Relaxed point defects in Sc2InS4 (Fd-3m)

Each is one defect in a periodic cell, named by the atoms that it adds and removes. Nearby atoms may have rearranged, and its site needn't be the most stable one. Unless it was free, the lattice is the bulk crystal's, which may come from another functional.

One S vacancy (In8S31Sc16), relaxed in r2SCAN:
55
Lattice="0 10.8169 0 -10.8169 0 0 0 0 10.8169" pbc="T T T"
Sc -5.381 5.436 0.042
Sc -2.713 8.104 0.037
Sc -10.759 0.058 0.058
S -2.806 5.539 0.145
S -5.278 8.01 0.145
S -8.158 0.237 0.237
S -10.58 2.659 0.237
In -4.11 1.316 1.316
In -9.501 6.707 1.316
S -5.377 5.44 2.627
S -2.826 7.991 2.604
S -10.58 0.237 2.659
Sc -2.796 5.429 2.727
Sc -5.388 8.021 2.727
S -2.685 2.826 2.826
Sc -0.214 2.77 2.77
S -0.166 5.305 2.849
S -7.991 8.132 2.826
Sc -8.047 10.603 2.77
S -5.512 10.651 2.849
In -7.197 3.62 3.62
In -1.314 9.503 4.041
S -0.166 2.849 5.305
S -2.599 5.34 5.34
S -5.477 8.218 5.34
S -7.968 10.651 5.305
Sc -5.381 0.042 5.436
S -5.377 2.627 5.44
Sc -2.796 2.727 5.429
Sc -10.775 5.436 5.436
S -8.189 5.44 5.44
Sc -8.089 8.021 5.429
S -2.806 0.145 5.539
S -10.672 8.01 5.539
In -9.501 1.316 6.707
In -4.041 6.775 6.775
S -5.278 0.145 8.01
S -2.826 2.604 7.991
Sc -5.388 2.727 8.021
Sc -8.089 5.429 8.021
S -10.672 5.539 8.01
S -8.213 7.991 7.991
Sc -2.713 0.037 8.104
S -7.991 2.826 8.132
Sc -10.78 8.104 8.104
S -5.477 5.34 8.218
S -2.594 8.223 8.223
S -0.098 10.719 8.282
In -1.314 4.041 9.503
In -6.776 9.503 9.503
Sc -8.047 2.77 10.603
S -5.512 2.849 10.651
S -7.968 5.305 10.651
S -0.098 8.282 10.719
S -2.535 10.719 10.719
